Relaxed structures from a DFT study of an adlayer of cod on Ir(211)

They can include metastable forms and reference structures, such as a clean host or a free molecule. Learned potentials proposed many of the starting structures, and made any amorphous part.

A slab (C56H84Ir120), relaxed in rev-vdW-DF2 with the first 60 atoms held:
260
Lattice="13.643 0 0 -2.7286 13.3674 0 0 0 27.5" pbc="T T F"
Ir 6.822 0 6
Ir -0.273 1.337 6
Ir 6.276 2.674 6
Ir -0.819 4.01 6
Ir 5.73 5.347 6
Ir -1.364 6.684 6
Ir 5.184 8.02 6
Ir -1.91 9.357 6
Ir 4.639 10.694 6
Ir -2.456 12.031 6
Ir 2.183 0.446 6.788
Ir 8.732 1.782 6.788
Ir 1.637 3.119 6.788
Ir 8.186 4.456 6.788
Ir 1.091 5.792 6.788
Ir 7.64 7.129 6.788
Ir 0.546 8.466 6.788
Ir 7.094 9.803 6.788
Ir 0 11.139 6.788
Ir 6.549 12.476 6.788
Ir 11.187 0.891 7.575
Ir 4.093 2.228 7.575
Ir 10.642 3.565 7.575
Ir 3.547 4.901 7.575
Ir 10.096 6.238 7.575
Ir 3.002 7.575 7.575
Ir 9.55 8.912 7.575
Ir 2.456 10.248 7.575
Ir 9.004 11.585 7.575
Ir 1.91 12.922 7.575
Ir 0 0 8.363
Ir 6.549 1.337 8.363
Ir -0.546 2.674 8.363
Ir 6.003 4.01 8.363
Ir -1.091 5.347 8.363
Ir 5.457 6.684 8.363
Ir -1.637 8.02 8.363
Ir 4.912 9.357 8.363
Ir -2.183 10.694 8.363
Ir 4.366 12.031 8.363
Ir 9.004 0.446 9.151
Ir 1.91 1.782 9.151
Ir 8.459 3.119 9.151
Ir 1.364 4.456 9.151
Ir 7.913 5.792 9.151
Ir 0.819 7.129 9.151
Ir 7.367 8.466 9.151
Ir 0.273 9.803 9.151
Ir 6.822 11.139 9.151
Ir -0.273 12.476 9.151
Ir 4.366 0.891 9.938
Ir 10.914 2.228 9.938
Ir 3.82 3.565 9.938
Ir 10.369 4.901 9.938
Ir 3.274 6.238 9.938
Ir 9.823 7.575 9.938
Ir 2.729 8.912 9.938
Ir 9.277 10.248 9.938
Ir 2.183 11.585 9.938
Ir 8.732 12.922 9.938
Ir 13.346 1.338 10.716
Ir 6.249 2.672 10.72
Ir 12.799 4.003 10.714
Ir 5.711 5.341 10.709
Ir 12.257 6.674 10.707
Ir 5.162 8.016 10.719
Ir 11.709 9.352 10.699
Ir 4.622 10.681 10.719
Ir 11.152 12.03 10.715
Ir 4.068 13.362 10.718
Ir 0.518 8.448 11.446
Ir 2.161 0.454 11.462
Ir 8.706 1.777 11.457
Ir 1.613 3.122 11.488
Ir 8.157 4.455 11.484
Ir 1.063 5.773 11.478
Ir 7.614 7.125 11.492
Ir 7.08 9.785 11.491
Ir -0.03 11.142 11.451
Ir 6.533 12.453 11.464
Ir 11.19 0.891 12.273
Ir 4.101 2.227 12.29
Ir 10.652 3.557 12.323
Ir 3.551 4.892 12.278
Ir 10.086 6.24 12.256
Ir 3.004 7.583 12.32
Ir 9.526 8.909 12.326
Ir 2.459 10.25 12.259
Ir 9.015 11.578 12.345
Ir 1.929 12.927 12.312
Ir 0.001 0.013 13.122
Ir 6.553 1.34 13.119
Ir -0.527 2.678 13.125
Ir 6 3.995 13.12
Ir 12.548 5.345 13.095
Ir 5.453 6.655 13.054
Ir 12.002 8.021 13.105
Ir 4.909 9.358 13.125
Ir 11.458 10.695 13.066
Ir 4.385 12.02 13.126
Ir 0.224 9.786 13.728
Ir 8.951 0.426 13.759
Ir 1.904 1.778 13.788
Ir 8.427 3.105 13.777
Ir 0.77 7.139 13.752
Ir 6.809 11.087 13.794
Ir -0.32 12.483 13.757
Ir 1.309 4.474 13.93
Ir 7.909 5.8 13.869
Ir 7.291 8.412 13.923
Ir 10.819 2.2 14.531
Ir 3.252 6.272 14.512
Ir 9.844 7.546 14.525
Ir 2.06 11.563 14.488
Ir 4.308 0.862 14.606
Ir 3.729 3.61 14.583
Ir 10.339 4.838 14.598
Ir 2.618 8.889 14.624
Ir 8.586 12.899 14.586
Ir 9.404 10.189 14.664
H 5.509 7.317 15.678
H -0.687 6.438 15.8
C 6.583 7.55 15.815
C 7.399 6.289 15.898
H -1.263 9.836 15.851
H 5.92 4.724 16.02
H -1.02 11.556 16.029
C 1.476 4.673 16.102
C 2.966 4.718 16.258
H 3.325 5.884 16.279
C 10.886 6.18 16.328
C 2.532 10.281 16.33
C 10.609 10.994 16.326
H 1.682 11.073 16.302
H 10.419 12.068 16.288
H 6.984 0.57 16.37
C 11.366 0.81 16.365
H 1.12 2.594 16.363
H -0.276 3.613 16.435
H 7.552 4.23 16.441
H 1.012 5.637 16.35
H 8.339 6.538 16.413
H -1.449 7.909 16.361
H 4.664 10.382 16.392
C 5.059 1.516 16.504
H 10.601 1.661 16.462
C 12.235 6.826 16.541
C -1.56 10.701 16.478
H -0.117 0.682 16.594
C 10.831 4.744 16.618
C 6.828 5.051 16.561
H 0.802 9.015 16.575
C 1.896 9.012 16.642
H 6.181 9.477 16.635
C 8.001 12.9 16.6
C 4.166 0.419 16.715
H 7.061 2.291 16.738
H 4.648 2.492 16.738
H 11.827 4.285 16.658
H 3.86 11.882 16.743
C 0.759 3.544 16.793
H 10.073 6.716 16.841
C 6.489 1.372 16.939
C 6.781 8.594 16.902
H 7.813 8.927 16.854
C 9.596 10.148 16.858
H 8.746 0.25 16.975
C 3.814 10.802 16.951
H 6.166 11.847 16.983
H 1.948 12.849 16.958
C 12.641 1.069 17.128
H 8.647 10.615 17.137
H 8.7 12.228 17.094
H 12.756 2.147 17.158
H 2.423 1.526 17.274
C 6.667 12.783 17.271
H -0.537 13.149 17.345
C 2.922 0.585 17.536
H 4.62 4.092 17.456
H 2.045 7.095 17.536
C 3.552 4.248 17.596
H 10.944 8.656 17.626
H 9.755 3.171 17.653
C 9.966 4.251 17.748
H 9.007 4.775 17.74
C 2.414 8.114 17.729
H 3.509 8.053 17.661
H 3.14 3.255 17.8
H 9.26 8.201 17.776
C 9.95 9.053 17.83
H -0.659 5.413 17.948
C -1.007 10.459 17.915
H 0.038 10.807 17.919
C 6.464 5.256 18.049
H 5.537 5.841 18.045
C -0.893 6.483 17.952
H 0.059 7.001 18.113
H -0.942 9.374 18.093
C 0.76 3.382 18.36
H 5.431 7.781 18.402
C 6.448 8.216 18.372
C 6.488 1.014 18.456
H 6.23 4.27 18.479
C 4.014 10.563 18.465
H 3.488 13.319 18.535
C 12.592 0.52 18.573
H 1.467 2.58 18.617
H -0.219 2.967 18.622
H 3.754 6.143 18.638
H 4.322 9.529 18.637
H 9.792 12.792 18.553
H 7.51 1.118 18.85
H 4.861 11.183 18.785
C 6.914 12.776 18.808
C 3.412 5.117 18.855
H 6.396 9.162 18.935
C 3.321 0.546 19.039
C 7.41 5.969 18.954
H 7.596 11.933 19.028
H -0.091 0.746 19.065
H 11.654 3.982 19.054
C 10.674 4.484 19.11
C 11.807 6.763 19.083
C 7.393 7.3 19.096
C -1.716 11.105 19.073
C 1.957 8.485 19.173
H 1.053 12.927 19.219
C 5.55 1.831 19.309
C 0.983 4.51 19.33
C 9.859 9.602 19.266
C 2.819 10.852 19.315
H 5.97 12.549 19.325
C 10.196 0.676 19.408
C 11.461 1.119 19.353
H 0.965 8.044 19.352
H 8.819 9.943 19.436
C 4.237 1.643 19.535
H -1.216 11.971 19.514
H 2.402 0.571 19.647
H 4.159 4.741 19.583
C 2.102 5.199 19.558
H 8.093 5.379 19.57
C 10.883 5.911 19.553
H 11.875 7.751 19.55
C 1.899 9.926 19.599
C 10.777 10.726 19.646
H 2.708 11.856 19.733
H 6.004 2.697 19.805
H 8.073 7.757 19.817
H 11.688 2.043 19.893
H 10.102 3.95 19.888
H 2.63 7.952 19.871
H 9.483 1.278 19.984
H 0.135 4.735 19.986
H 9.998 8.77 19.981
H 3.751 2.381 20.184
H 1.052 10.2 20.239
H 2.081 5.912 20.389
H 10.24 6.261 20.368
H 10.443 11.307 20.514

A slab (C56H84Ir120), relaxed in rev-vdW-DF2 with the first 60 atoms held:
260
Lattice="13.643 0 0 -2.7286 13.3674 0 0 0 27.5" pbc="T T F"
Ir 6.822 0 6
Ir -0.273 1.337 6
Ir 6.276 2.674 6
Ir -0.819 4.01 6
Ir 5.73 5.347 6
Ir -1.364 6.684 6
Ir 5.184 8.02 6
Ir -1.91 9.357 6
Ir 4.639 10.694 6
Ir -2.456 12.031 6
Ir 2.183 0.446 6.788
Ir 8.732 1.782 6.788
Ir 1.637 3.119 6.788
Ir 8.186 4.456 6.788
Ir 1.091 5.792 6.788
Ir 7.64 7.129 6.788
Ir 0.546 8.466 6.788
Ir 7.094 9.803 6.788
Ir 0 11.139 6.788
Ir 6.549 12.476 6.788
Ir 11.187 0.891 7.575
Ir 4.093 2.228 7.575
Ir 10.642 3.565 7.575
Ir 3.547 4.901 7.575
Ir 10.096 6.238 7.575
Ir 3.002 7.575 7.575
Ir 9.55 8.912 7.575
Ir 2.456 10.248 7.575
Ir 9.004 11.585 7.575
Ir 1.91 12.922 7.575
Ir 0 0 8.363
Ir 6.549 1.337 8.363
Ir -0.546 2.674 8.363
Ir 6.003 4.01 8.363
Ir -1.091 5.347 8.363
Ir 5.457 6.684 8.363
Ir -1.637 8.02 8.363
Ir 4.912 9.357 8.363
Ir -2.183 10.694 8.363
Ir 4.366 12.031 8.363
Ir 9.004 0.446 9.151
Ir 1.91 1.782 9.151
Ir 8.459 3.119 9.151
Ir 1.364 4.456 9.151
Ir 7.913 5.792 9.151
Ir 0.819 7.129 9.151
Ir 7.367 8.466 9.151
Ir 0.273 9.803 9.151
Ir 6.822 11.139 9.151
Ir -0.273 12.476 9.151
Ir 4.366 0.891 9.938
Ir 10.914 2.228 9.938
Ir 3.82 3.565 9.938
Ir 10.369 4.901 9.938
Ir 3.274 6.238 9.938
Ir 9.823 7.575 9.938
Ir 2.729 8.912 9.938
Ir 9.277 10.248 9.938
Ir 2.183 11.585 9.938
Ir 8.732 12.922 9.938
Ir 6.793 -0.001 10.717
Ir 13.351 1.339 10.713
Ir 6.251 2.672 10.724
Ir 12.8 4.002 10.719
Ir 5.711 5.343 10.71
Ir 12.253 6.673 10.709
Ir 5.163 8.017 10.718
Ir 11.711 9.353 10.703
Ir 4.621 10.682 10.714
Ir 11.156 12.027 10.706
Ir 0.512 8.45 11.45
Ir 2.16 0.458 11.461
Ir 8.706 1.776 11.454
Ir 1.617 3.128 11.492
Ir 8.159 4.454 11.484
Ir 1.065 5.779 11.476
Ir 7.617 7.125 11.493
Ir 7.079 9.777 11.488
Ir -0.029 11.145 11.452
Ir 6.528 12.456 11.46
Ir 11.204 0.885 12.272
Ir 4.103 2.239 12.298
Ir 10.671 3.521 12.322
Ir 3.555 4.895 12.284
Ir 10.089 6.236 12.263
Ir 2.996 7.595 12.313
Ir 9.538 8.913 12.332
Ir 2.456 10.257 12.257
Ir 9.01 11.565 12.319
Ir 1.921 12.938 12.307
Ir 0.008 0.011 13.116
Ir 6.548 1.346 13.135
Ir -0.531 2.679 13.123
Ir 6.003 3.999 13.112
Ir 12.543 5.347 13.098
Ir 5.454 6.665 13.053
Ir 11.993 8.025 13.112
Ir 4.911 9.363 13.122
Ir -2.183 10.693 13.071
Ir 4.379 12.026 13.11
Ir 8.944 0.416 13.748
Ir 0.227 9.795 13.736
Ir 1.9 1.786 13.788
Ir 8.447 3.095 13.784
Ir 0.769 7.155 13.756
Ir 6.801 11.086 13.787
Ir -0.326 12.491 13.755
Ir 1.305 4.511 13.922
Ir 7.898 5.811 13.876
Ir 7.306 8.421 13.916
Ir 10.249 4.83 14.542
Ir 3.272 6.299 14.507
Ir 2.061 11.587 14.485
Ir 8.598 12.849 14.494
Ir 4.283 0.865 14.617
Ir 10.864 2.139 14.627
Ir 3.71 3.636 14.6
Ir 9.893 7.493 14.579
Ir 2.652 8.919 14.618
Ir 9.396 10.231 14.674
H 5.52 7.372 15.687
H -0.662 6.927 15.816
C 6.592 7.613 15.821
H -1.201 10.057 15.843
C 7.416 6.362 15.905
H 5.971 4.767 16.038
C 1.446 4.842 16.083
H -1.043 11.756 16.113
H 10.421 12.168 16.105
H 13.288 0.431 16.218
C 2.938 4.838 16.247
C 10.609 0.866 16.325
H 1.19 2.809 16.349
H 1.001 5.822 16.307
H 3.351 5.994 16.271
C 10.911 6.707 16.338
C 2.649 10.405 16.289
H 4.784 10.681 16.273
C 10.609 11.117 16.31
H 1.754 11.171 16.28
H 8.324 13.136 16.297
H -0.301 3.699 16.376
H 8.366 6.63 16.398
H 6.877 0.806 16.461
C 4.905 1.628 16.52
H 7.611 4.322 16.504
H 11.916 4.798 16.487
C 10.901 5.22 16.471
H -1.376 8.381 16.478
C -1.558 10.862 16.516
H 8.647 0.071 16.642
C 11.676 1.788 16.61
C 6.862 5.126 16.587
C -1.367 7.293 16.591
H 0.939 9.143 16.641
H 6.126 9.521 16.64
C 4.069 0.49 16.738
H 4.416 2.576 16.724
C 2.036 9.139 16.661
H 3.865 12.099 16.665
H 6.837 2.537 16.758
C 0.725 3.718 16.765
H 7.792 9.069 16.797
C 6.783 8.676 16.894
C 9.546 10.403 16.912
C 3.918 11.017 16.865
C 12.957 1.107 17.019
C 6.325 1.593 16.99
H 10.163 7.137 17.023
H 1.885 12.95 17.02
H 8.628 10.973 17.119
C 9.369 0.718 17.165
H 0.135 1.785 17.152
H 11.41 2.649 17.228
H 2.314 1.586 17.27
H 8.902 1.705 17.298
H -0.641 13.209 17.362
C 2.813 0.648 17.544
H 9.768 3.639 17.45
H 4.572 4.19 17.465
C 3.504 4.367 17.596
C 10.056 4.689 17.617
H 2.215 7.244 17.575
H 3.689 8.201 17.632
H 9.127 5.265 17.666
C 2.598 8.262 17.741
H 3.068 3.385 17.803
H 10.829 8.92 17.765
H -0.609 5.777 17.891
H 9.138 8.512 17.91
C 9.843 9.35 17.944
C -0.987 10.559 17.935
H 0.066 10.886 17.907
H 5.552 5.962 18.035
C -0.833 6.848 17.968
C 6.465 5.355 18.062
H 0.13 7.343 18.146
H -0.933 9.469 18.065
H 9.56 12.73 18.135
C 0.673 3.568 18.335
C 12.744 0.341 18.35
C 6.513 8.314 18.384
C 4.185 10.797 18.37
H 7.478 12.486 18.359
C 9.709 0.089 18.542
C 6.331 1.287 18.52
H 6.2 4.379 18.494
H 5.487 7.91 18.465
H 4.537 9.776 18.536
H 6.138 0.21 18.626
H 1.351 2.746 18.621
H -0.329 3.182 18.563
H 3.767 6.243 18.66
H 5.022 11.457 18.653
H 0.088 0.122 18.779
H 7.338 1.473 18.922
H 11.727 4.261 18.921
C 3.372 5.234 18.857
H 6.512 9.269 18.935
C 10.761 4.786 18.997
C 7.425 6.046 18.97
C 3.199 0.634 19.051
C 11.887 7.063 19.129
C 7.447 7.378 19.099
H 6.037 13.226 19.059
C 2.193 8.652 19.195
C -1.605 11.153 19.174
H 0.994 13.047 19.239
C 0.915 4.698 19.296
C 3.004 11.048 19.254
C 10.559 0.955 19.432
C 11.894 1.063 19.357
C 5.334 2.053 19.351
H 1.216 8.198 19.418
C 9.782 9.932 19.363
C 2.049 5.362 19.532
H 8.805 10.434 19.508
H 2.272 0.601 19.647
C 4.034 1.787 19.557
H 4.085 4.815 19.595
H 8.096 5.438 19.583
C 10.976 6.172 19.552
C 2.121 10.102 19.587
H 10.162 4.204 19.717
H 11.949 8.024 19.652
H -0.977 11.881 19.693
H 2.862 12.054 19.657
H 8.142 7.82 19.817
C 10.869 10.877 19.77
H 5.727 2.945 19.852
H 0.065 4.956 19.936
H 2.902 8.145 19.878
H 12.399 1.738 20.057
H 9.776 9.095 20.088
H 10.027 1.549 20.184
H 3.491 2.496 20.193
H 1.288 10.373 20.245
H 2.033 6.088 20.351
H 10.335 6.459 20.393
H 10.661 11.416 20.702

A slab (C56H84Ir120), relaxed in rev-vdW-DF2 with the first 60 atoms held:
260
Lattice="13.643 0 0 -2.7286 13.3674 0 0 0 27.5" pbc="T T F"
Ir 6.822 0 6
Ir -0.273 1.337 6
Ir 6.276 2.674 6
Ir -0.819 4.01 6
Ir 5.73 5.347 6
Ir -1.364 6.684 6
Ir 5.184 8.02 6
Ir -1.91 9.357 6
Ir 4.639 10.694 6
Ir -2.456 12.031 6
Ir 2.183 0.446 6.788
Ir 8.732 1.782 6.788
Ir 1.637 3.119 6.788
Ir 8.186 4.456 6.788
Ir 1.091 5.792 6.788
Ir 7.64 7.129 6.788
Ir 0.546 8.466 6.788
Ir 7.094 9.803 6.788
Ir 0 11.139 6.788
Ir 6.549 12.476 6.788
Ir 11.187 0.891 7.575
Ir 4.093 2.228 7.575
Ir 10.642 3.565 7.575
Ir 3.547 4.901 7.575
Ir 10.096 6.238 7.575
Ir 3.002 7.575 7.575
Ir 9.55 8.912 7.575
Ir 2.456 10.248 7.575
Ir 9.004 11.585 7.575
Ir 1.91 12.922 7.575
Ir 0 0 8.363
Ir 6.549 1.337 8.363
Ir -0.546 2.674 8.363
Ir 6.003 4.01 8.363
Ir -1.091 5.347 8.363
Ir 5.457 6.684 8.363
Ir -1.637 8.02 8.363
Ir 4.912 9.357 8.363
Ir -2.183 10.694 8.363
Ir 4.366 12.031 8.363
Ir 9.004 0.446 9.151
Ir 1.91 1.782 9.151
Ir 8.459 3.119 9.151
Ir 1.364 4.456 9.151
Ir 7.913 5.792 9.151
Ir 0.819 7.129 9.151
Ir 7.367 8.466 9.151
Ir 0.273 9.803 9.151
Ir 6.822 11.139 9.151
Ir -0.273 12.476 9.151
Ir 4.366 0.891 9.938
Ir 10.914 2.228 9.938
Ir 3.82 3.565 9.938
Ir 10.369 4.901 9.938
Ir 3.274 6.238 9.938
Ir 9.823 7.575 9.938
Ir 2.729 8.912 9.938
Ir 9.277 10.248 9.938
Ir 2.183 11.585 9.938
Ir 8.732 12.922 9.938
Ir 13.341 1.332 10.705
Ir 6.247 2.673 10.715
Ir 12.793 4.005 10.715
Ir 5.706 5.342 10.723
Ir 12.248 6.68 10.721
Ir 5.162 8.013 10.718
Ir 11.702 9.346 10.718
Ir 4.612 10.682 10.721
Ir 11.16 12.023 10.7
Ir 4.063 13.359 10.706
Ir 8.703 1.779 11.444
Ir 1.611 3.112 11.448
Ir 1.066 5.786 11.449
Ir 6.517 12.46 11.448
Ir 2.156 0.436 11.45
Ir 8.167 4.466 11.469
Ir 7.623 7.12 11.488
Ir 0.521 8.464 11.458
Ir 7.083 9.78 11.465
Ir -0.026 11.127 11.46
Ir 11.199 0.875 12.273
Ir 4.1 2.232 12.336
Ir 10.65 3.585 12.294
Ir 3.554 4.884 12.302
Ir 3.004 7.591 12.283
Ir 2.468 10.255 12.33
Ir 9.002 11.582 12.255
Ir 1.905 12.923 12.26
Ir 10.093 6.25 12.384
Ir 9.561 8.911 12.354
Ir 6.555 1.327 13.109
Ir 13.093 2.669 13.103
Ir 5.991 3.997 13.093
Ir 12.524 5.34 13.113
Ir 5.455 6.683 13.121
Ir -1.628 8.02 13.106
Ir 4.936 9.355 13.126
Ir -2.18 10.698 13.102
Ir 4.37 12.029 13.108
Ir -2.714 13.362 13.105
Ir 1.866 1.746 13.745
Ir 8.428 3.058 13.728
Ir 8.969 0.431 13.759
Ir 1.313 4.461 13.75
Ir 7.882 5.798 13.838
Ir 0.783 7.108 13.758
Ir 7.353 8.45 13.8
Ir 0.247 9.796 13.772
Ir 6.777 11.131 13.765
Ir -0.312 12.469 13.774
Ir 4.325 0.896 14.525
Ir 10.811 2.165 14.534
Ir 3.184 6.202 14.485
Ir 8.657 12.951 14.499
Ir 2.694 8.858 14.57
Ir 9.155 10.293 14.6
Ir 2.084 11.597 14.587
Ir 3.631 3.516 14.67
Ir 10.218 4.751 14.693
Ir 9.964 7.592 14.709
H 6.548 4.538 15.671
C 7.39 5.239 15.806
H -0.274 4.655 15.855
H -0.62 7.617 16.083
H 10.9 9.641 16.09
H 12.754 2.418 16.174
H 6.05 6.789 16.167
H -2.067 11.887 16.221
C 9.416 11.924 16.232
H 4.668 12.496 16.159
C 8.607 4.516 16.258
C 11.087 8.591 16.339
H -0.588 9.338 16.289
C 2.536 12.906 16.254
H 4.638 0.5 16.404
H 2.321 1.302 16.417
C 11.69 2.592 16.406
H 7.359 2.793 16.39
C 11.384 4.055 16.44
H 8.587 12.751 16.367
H 1.789 4.29 16.522
H 12.403 5.96 16.517
H 2.786 6.5 16.523
H 5.637 8.691 16.54
C 3.56 9.17 16.512
H 3.696 10.25 16.547
H 6.993 0.767 16.64
H 0.809 2.147 16.612
H 9.037 2.4 16.588
C 2.487 3.449 16.566
C 12.628 4.896 16.64
H 13.61 0.056 16.696
C 6.898 6.346 16.697
C -1.089 8.426 16.669
C 2.259 8.596 16.65
C 8.815 10.678 16.661
C 1.77 11.751 16.676
H 7.638 7.143 16.848
C 10.756 12.335 16.812
C 3.958 13.085 16.767
C 8.288 3.15 16.872
C 3.839 3.759 16.86
C 10.018 7.857 16.923
H 1.418 9.252 16.878
C 1.85 2.135 16.968
H 4.078 4.822 16.977
H 9.155 5.142 16.955
H 1.116 6.811 16.963
H 9.066 8.384 17.027
H 4.581 7.396 17.095
C 4.728 8.478 17.12
H 2.393 10.982 17.132
H 6.856 11.502 17.087
C 2.131 7.178 17.153
H 6.986 9.74 17.249
H 9.53 10.063 17.208
H 10.685 4.247 17.261
H -0.023 12.804 17.267
C 7.519 10.683 17.421
H -0.157 11.042 17.362
H 11.616 0.742 17.498
H 5.689 2.847 17.488
C 0.533 11.887 17.517
H 4.293 1.816 17.648
C 11.264 1.772 17.62
H 10.174 1.691 17.684
C 4.628 2.851 17.767
H 5.92 4.798 17.757
H 0.05 3.592 17.961
C -0.371 4.603 18.022
C 6.402 5.739 18.031
H 11.16 6.351 17.965
H 9.431 6.141 18.07
C 10.221 6.894 18.054
H 0.478 5.281 18.172
C -0.722 8.218 18.169
C 4.075 12.646 18.249
H 0.337 8.48 18.276
H 10.886 10.801 18.325
H 3.919 11.559 18.304
C 10.876 11.897 18.29
C 8.118 3.094 18.434
H -0.781 7.148 18.399
C 1.893 1.767 18.486
H 5.62 6.381 18.463
H 5.274 10.024 18.502
H 2.752 1.104 18.649
H 3.499 6.364 18.645
C 2.549 6.921 18.64
C 4.914 8.989 18.567
H 5.112 12.835 18.581
H 1.005 1.154 18.704
H 7.185 2.549 18.655
H -1.788 12.225 18.667
H 8.912 2.449 18.838
C 7.854 10.778 18.934
H 12.895 2.006 19.001
C 11.811 2.205 19.012
H 5.744 8.433 19.049
C 0.991 11.869 19.007
C 7.416 5.475 19.095
H 1.818 6.239 19.099
C 12.34 4.652 19.191
C -1.457 8.993 19.224
H 8.47 9.894 19.175
H 1.53 10.916 19.162
C 9.813 12.446 19.196
C 3.12 13.336 19.181
C 4.497 3.271 19.255
C 8.135 4.357 19.26
H 5.094 4.176 19.432
C 10.088 7.565 19.433
C 8.56 12.017 19.424
C 1.983 2.893 19.477
H 9.049 7.932 19.529
C 2.689 8.14 19.507
C 3.714 9.002 19.478
H 6.927 10.667 19.516
C 1.846 13.024 19.477
C 11.62 3.588 19.571
H -0.941 9.879 19.606
H 6.253 0.861 19.671
H 11.379 1.493 19.731
H 12.221 5.594 19.735
H 0.099 11.827 19.652
H 10.106 13.353 19.73
C 3.116 3.525 19.801
H 7.579 6.285 19.815
C 11.008 8.693 19.781
H 4.986 2.496 19.874
H 1.062 3.201 19.983
H 8.831 4.344 20.105
H 7.964 12.636 20.107
H 4.078 0.326 20.189
H 10.167 6.774 20.206
H 1.89 8.322 20.234
H 3.696 9.826 20.202
H 10.929 3.692 20.414
H 3.06 4.306 20.569
H 10.65 9.351 20.582
